Relaxed structures: In0.4375Ga0.5625Sb/In0.1875Al0.8125Sb on In0.25Al0.75Sb(001)

Each layer is strained to the substrate's lattice, and an alloy is one quasirandom cell.

Bulk In0.1875Al0.8125Sb, strained in its (001) plane (In0.1875Al0.8125Sb), relaxed in r2SCAN+rVV10:
{"group": "Pmm2", "cell": {"a": 8.846, "b": 8.846, "c": 12.409}, "sites": [["Al", "1b", 0, 0.5, 0.0622], ["Al", "1c", 0.5, 0, 0.0626], ["Al", "1c", 0.5, 0, 0.5628], ["Al", "1d", 0.5, 0.5, 0.0627], ["Al", "1d", 0.5, 0.5, 0.5623], ["Al", "4i", 0.2544, 0.2513, 0.8143], ["Al", "4i", 0.2549, 0.2518, 0.3108], ["In", "1a", 0, 0, 0.0624], ["In", "1a", 0, 0, 0.5629], ["In", "1b", 0, 0.5, 0.5627], ["Sb", "2e", 0.2594, 0, 0.6934], ["Sb", "2e", 0.2606, 0, 0.1917], ["Sb", "2f", 0.2512, 0.5, 0.1857], ["Sb", "2f", 0.2606, 0.5, 0.6918], ["Sb", "2g", 0, 0.2499, 0.4254], ["Sb", "2g", 0, 0.2593, 0.9317], ["Sb", "2h", 0.5, 0.2501, 0.9408], ["Sb", "2h", 0.5, 0.2511, 0.4392]]}

A superlattice of the two layers (20 Al, 14 Ga, 14 In and 48 Sb atoms), relaxed in r2SCAN:
96
Lattice="8.8459 0 0 0 8.8459 0 0 0 37.5935" pbc="T T T"
Ga 4.443 4.44 0.8
In 8.824 4.439 0.796
Ga 4.444 8.827 0.809
In 8.825 8.829 0.798
Sb 2.31 4.5 2.35
Sb 6.548 0.002 2.447
Sb 6.532 4.421 2.423
Sb 2.298 8.761 2.374
Ga 6.575 2.228 3.948
Ga 2.262 6.615 3.933
Ga 6.589 6.619 3.934
In 2.252 2.221 3.974
Sb 0 6.556 5.376
Sb 8.73 2.299 5.49
Sb 4.428 6.632 5.5
Sb 4.524 2.209 5.616
Ga 4.452 4.456 7.048
Ga 8.802 4.465 7.029
Ga 4.46 8.808 7.051
In 8.807 8.814 7.053
Sb 2.214 4.427 8.488
Sb 2.316 0.002 8.577
Sb 6.614 4.524 8.602
Sb 6.526 8.745 8.691
In 2.281 2.239 10.247
In 2.265 6.612 10.244
Ga 6.566 6.611 10.245
In 6.576 2.234 10.251
Sb 8.737 6.633 11.734
Sb 0.006 2.211 11.854
Sb 4.521 6.618 11.943
Sb 4.429 2.221 12.06
Ga 4.46 4.457 13.509
In 8.807 4.464 13.487
Ga 4.461 8.807 13.511
In 8.808 8.802 13.488
Sb 2.304 4.532 15.027
Sb 2.296 8.729 15.046
Sb 6.538 4.427 15.145
Sb 6.551 8.842 15.165
In 2.251 2.218 16.606
Ga 2.261 6.617 16.646
Ga 6.579 2.225 16.653
Ga 6.591 6.621 16.659
Sb 0.005 6.555 18.099
Sb 8.76 2.294 18.164
Sb 4.423 6.632 18.222
Sb 4.496 2.21 18.288
Al 8.831 4.441 19.745
Al 4.436 4.437 19.759
Al 4.438 8.829 19.759
In 8.834 8.829 19.75
Sb 2.305 0 21.346
Sb 2.22 4.424 21.269
Sb 6.625 4.444 21.3
Sb 6.543 8.83 21.377
Al 2.255 2.228 22.829
Al 6.593 2.229 22.834
Al 2.255 6.619 22.832
Al 6.593 6.62 22.867
Sb 0.003 2.212 24.259
Sb 0.01 6.635 24.271
Sb 4.423 2.222 24.429
Sb 4.416 6.625 24.442
In 0.005 0.004 25.974
Al 4.422 0.003 25.973
In 0.005 4.421 25.973
Al 4.422 4.421 25.968
Sb 2.297 0.002 27.598
Sb 6.553 0.001 27.594
Sb 2.308 4.422 27.579
Sb 6.542 4.423 27.575
Al 2.252 2.224 29.099
Al 6.598 2.224 29.099
Al 2.252 6.623 29.1
Al 6.598 6.623 29.1
Sb 0.004 2.295 30.558
Sb 0.003 6.553 30.563
Sb 4.423 2.212 30.668
Sb 4.424 6.634 30.673
In 0.005 0.003 32.189
Al 4.423 0.004 32.185
Al 0.005 4.421 32.183
Al 4.423 4.42 32.185
Sb 2.229 4.42 33.723
Sb 6.623 4.413 33.71
Sb 2.313 0.004 33.8
Sb 6.539 0.011 33.786
Al 6.592 6.619 35.242
Al 2.262 2.228 35.289
Al 6.59 2.228 35.285
Al 2.264 6.619 35.276
Sb 0.002 2.211 36.706
Sb 8.834 6.634 36.667
Sb 4.427 2.222 36.894
Sb 4.448 6.623 36.857
